Relaxed structures: Bi2Sn3Sb6

Hydrostatic pressure was applied to Bi2Sn3Sb6. The atoms and the lattice relaxed at each pressure.

Bi2Sn3Sb6 (R3m), at 0.5 GPa, relaxed in r2SCAN (VASP):
{"group": "R3m", "cell": {"a": 4.398, "c": 60.333}, "sites": [["Bi", "3a", 0, 0, 0.1795], ["Bi", "3a", 0, 0, 0.4493], ["Sb", "3a", 0, 0, 0.0883], ["Sb", "3a", 0, 0, 0.2755], ["Sb", "3a", 0, 0, 0.3615], ["Sb", "3a", 0, 0, 0.5502], ["Sb", "3a", 0, 0, 0.6348], ["Sb", "3a", 0, 0, 0.819], ["Sn", "3a", 0, 0, 0.0007], ["Sn", "3a", 0, 0, 0.7229], ["Sn", "3a", 0, 0, 0.9079]]}

Bi2Sn3Sb6 (R3m), at 0.5 GPa, relaxed in PBEsol (VASP):
{"group": "R3m", "cell": {"a": 4.366, "c": 58.922}, "sites": [["Bi", "3a", 0, 0, 0.1805], ["Bi", "3a", 0, 0, 0.4505], ["Sb", "3a", 0, 0, 0.088], ["Sb", "3a", 0, 0, 0.2745], ["Sb", "3a", 0, 0, 0.3614], ["Sb", "3a", 0, 0, 0.5491], ["Sb", "3a", 0, 0, 0.6348], ["Sb", "3a", 0, 0, 0.8184], ["Sn", "3a", 0, 0, 0.0003], ["Sn", "3a", 0, 0, 0.7238], ["Sn", "3a", 0, 0, 0.9082]]}

Bi2Sn3Sb6 (R3m), at 1 GPa, relaxed in r2SCAN (VASP):
{"group": "R3m", "cell": {"a": 4.385, "c": 59.988}, "sites": [["Bi", "3a", 0, 0, 0.5505], ["Bi", "3a", 0, 0, 0.8203], ["Sb", "3a", 0, 0, 0.1811], ["Sb", "3a", 0, 0, 0.3652], ["Sb", "3a", 0, 0, 0.45], ["Sb", "3a", 0, 0, 0.6385], ["Sb", "3a", 0, 0, 0.7247], ["Sb", "3a", 0, 0, 0.9118], ["Sn", "3a", 0, 0, 0.0921], ["Sn", "3a", 0, 0, 0.2769], ["Sn", "3a", 0, 0, 0.9994]]}

Bi2Sn3Sb6 (R3m), at 1 GPa, relaxed in PBEsol (VASP):
{"group": "R3m", "cell": {"a": 4.352, "c": 58.72}, "sites": [["Bi", "3a", 0, 0, 0.1807], ["Bi", "3a", 0, 0, 0.4507], ["Sb", "3a", 0, 0, 0.0879], ["Sb", "3a", 0, 0, 0.2744], ["Sb", "3a", 0, 0, 0.3613], ["Sb", "3a", 0, 0, 0.549], ["Sb", "3a", 0, 0, 0.6349], ["Sb", "3a", 0, 0, 0.8183], ["Sn", "3a", 0, 0, 0.0001], ["Sn", "3a", 0, 0, 0.7239], ["Sn", "3a", 0, 0, 0.9083]]}

Bi2Sn3Sb6 (R3m), at 2 GPa, relaxed in r2SCAN (VASP):
{"group": "R3m", "cell": {"a": 4.363, "c": 59.364}, "sites": [["Bi", "3a", 0, 0, 0.18], ["Bi", "3a", 0, 0, 0.4499], ["Sb", "3a", 0, 0, 0.088], ["Sb", "3a", 0, 0, 0.275], ["Sb", "3a", 0, 0, 0.3614], ["Sb", "3a", 0, 0, 0.5497], ["Sb", "3a", 0, 0, 0.6349], ["Sb", "3a", 0, 0, 0.8187], ["Sn", "3a", 0, 0, 0.0004], ["Sn", "3a", 0, 0, 0.7234], ["Sn", "3a", 0, 0, 0.9081]]}

Bi2Sn3Sb6 (R3m), at 2 GPa, relaxed in PBEsol (VASP):
{"group": "R3m", "cell": {"a": 4.321, "c": 58.477}, "sites": [["Bi", "3a", 0, 0, 0.181], ["Bi", "3a", 0, 0, 0.451], ["Sb", "3a", 0, 0, 0.0876], ["Sb", "3a", 0, 0, 0.2741], ["Sb", "3a", 0, 0, 0.3613], ["Sb", "3a", 0, 0, 0.5488], ["Sb", "3a", 0, 0, 0.6351], ["Sb", "3a", 0, 0, 0.8181], ["Sn", "3a", 0, 0, 0.7241], ["Sn", "3a", 0, 0, 0.9086], ["Sn", "3a", 0, 0, 0.9999]]}
